Relaxed structures: In0.5Ga0.5P/In0.5Al0.25Ga0.25As0.625P0.375 on In0.5Al0.25Ga0.25As0.625P0.375(001)

Each layer is strained to the substrate's lattice, and an alloy is one quasirandom cell.

Bulk In0.5Ga0.5P, strained in its (001) plane (In0.5Ga0.5P), relaxed in r2SCAN+rVV10:
{"group": "C2", "cell": {"a": 11.59, "b": 11.59, "c": 11.036, "beta": 90.0}, "sites": [["Ga", "4c", 0.1203, 0.625, 0.8698], ["Ga", "4c", 0.1211, 0.625, 0.38], ["Ga", "4c", 0.125, 0.3795, 0.6187], ["Ga", "4c", 0.125, 0.8704, 0.6213], ["In", "4c", 0.125, 0.8706, 0.1304], ["In", "4c", 0.1251, 0.3794, 0.1293], ["In", "4c", 0.1292, 0.1251, 0.3798], ["In", "4c", 0.13, 0.1249, 0.8702], ["P", "2a", 0, 0.2495, 0], ["P", "2a", 0, 0.7365, 0], ["P", "2b", 0, 0.2633, 0.5], ["P", "2b", 0, 0.7496, 0.5], ["P", "4c", 0.0063, 0.5067, 0.7399], ["P", "4c", 0.007, 0.9934, 0.7395], ["P", "4c", 0.2366, 0.7502, 0.7499], ["P", "4c", 0.2431, 0.5067, 0.9891], ["P", "4c", 0.2436, 0.4933, 0.4904], ["P", "4c", 0.2499, 0.2503, 0.7294]]}

Bulk In0.5Al0.25Ga0.25As0.625P0.375, strained in its (001) plane (4 Al, 10 As, 4 Ga, 8 In and 6 P atoms), relaxed in r2SCAN+rVV10:
32
Lattice="8.1954 0 0 0 8.1954 0 0 0 11.5657" pbc="T T T"
Al 4.1 4.165 0.618
Al 8.193 4.211 0.678
In 4.099 8.137 0.651
Ga 8.193 8.07 0.696
As 2.065 4.223 2.027
As 6.131 4.221 2.03
As 1.957 8.087 2.143
As 6.237 8.086 2.145
In 2.007 2.086 3.554
In 6.186 2.085 3.554
Ga 2.073 6.123 3.579
Ga 6.121 6.122 3.581
P 4.096 6.156 4.861
As 0 6.05 4.964
As 4.097 2.016 5.088
As 8.193 2.13 5.211
Al 0.001 4.168 6.527
In 4.094 4.202 6.48
In 0.001 8.107 6.604
In 4.098 8.062 6.557
As 1.953 4.231 7.983
As 6.238 4.223 7.978
P 2.066 8.074 8.094
P 6.132 8.071 8.092
In 2.056 2.046 9.437
In 6.139 2.041 9.438
Al 2.031 6.165 9.481
Ga 6.172 6.159 9.479
P 4.1 6.053 10.724
P 0.002 6.153 10.82
P 4.098 2.151 10.931
As 0 2.035 11.047

A superlattice of the two layers (6 Al, 17 As, 19 Ga, 23 In and 31 P atoms), relaxed in r2SCAN:
96
Lattice="8.1954 0 0 0 8.1954 0 0 0 33.9104" pbc="T T T"
Ga 4.11 4.184 0.578
Ga 8.176 4.165 0.646
Ga 4.113 8.101 0.594
In 8.174 8.135 0.656
P 2.064 4.137 1.85
P 6.124 4.218 1.926
P 6.014 8.075 2.032
P 2.176 8.17 1.956
In 2.106 2.092 3.362
In 6.095 2.083 3.362
In 2.091 6.115 3.425
Ga 6.097 6.109 3.378
P 8.072 6.145 4.704
P 0.002 2.044 4.786
P 4.219 6.038 4.839
P 4.102 2.161 4.934
In 8.157 4.124 6.239
In 8.15 8.163 6.246
Ga 4.141 4.131 6.259
In 4.138 8.167 6.26
P 2.158 4.204 7.576
P 6.04 4.095 7.694
P 2.046 8.084 7.691
P 6.145 0.006 7.808
In 2.091 2.081 9.011
Ga 6.107 2.084 9.034
Ga 2.091 6.108 8.997
Ga 6.112 6.114 9.015
P 0.004 6.037 10.223
P 8.089 2.157 10.326
P 4.102 6.142 10.357
P 4.209 2.044 10.459
Ga 8.161 4.131 11.631
In 8.163 8.162 11.646
Ga 4.134 4.124 11.686
Ga 4.14 8.16 11.706
P 2.028 4.087 12.872
P 2.141 0.012 12.986
P 6.171 4.2 12.996
P 6.065 8.088 13.109
In 2.037 2.087 14.445
In 6.156 2.082 14.45
In 2.047 6.11 14.398
Ga 6.145 6.107 14.429
P 4.191 6.029 15.782
P 8.102 6.131 15.822
P 4.096 2.158 15.924
P 8.193 2.041 15.988
Al 4.117 4.14 17.207
Al 8.174 4.142 17.189
In 4.114 8.148 17.207
Ga 8.171 8.122 17.186
As 2.044 4.213 18.549
As 6.149 4.189 18.594
As 1.938 8.091 18.644
As 6.252 8.108 18.689
In 1.999 2.08 20.081
In 6.191 2.078 20.133
Ga 2.056 6.125 20.09
Ga 6.136 6.123 20.104
P 4.092 6.159 21.372
As 0.003 6.052 21.5
As 4.082 2.014 21.628
As 0.012 2.127 21.764
In 4.09 4.208 23.007
Al 0.005 4.172 23.065
In 0.005 8.102 23.145
In 4.095 8.056 23.091
As 1.953 4.236 24.52
As 6.238 4.226 24.509
P 2.065 8.075 24.631
P 6.133 8.072 24.624
In 2.05 2.048 25.974
In 6.145 2.043 25.974
Al 2.027 6.169 26.015
Ga 6.175 6.162 26.012
P 4.098 6.058 27.241
P 0.005 6.158 27.364
P 4.097 2.15 27.455
As 0 2.035 27.599
Al 4.097 4.171 28.691
In 4.094 8.135 28.739
Al 0.002 4.219 28.791
Ga 0.001 8.066 28.825
As 2.087 4.232 30.121
As 6.11 4.241 30.106
As 1.979 8.085 30.266
As 6.214 8.076 30.251
In 6.142 2.103 31.609
In 2.052 2.103 31.656
Ga 2.113 6.112 31.699
Ga 6.083 6.111 31.695
As 8.193 6.043 33.005
P 4.1 6.141 33.073
As 4.122 2.046 33.237
As 8.171 2.158 33.205
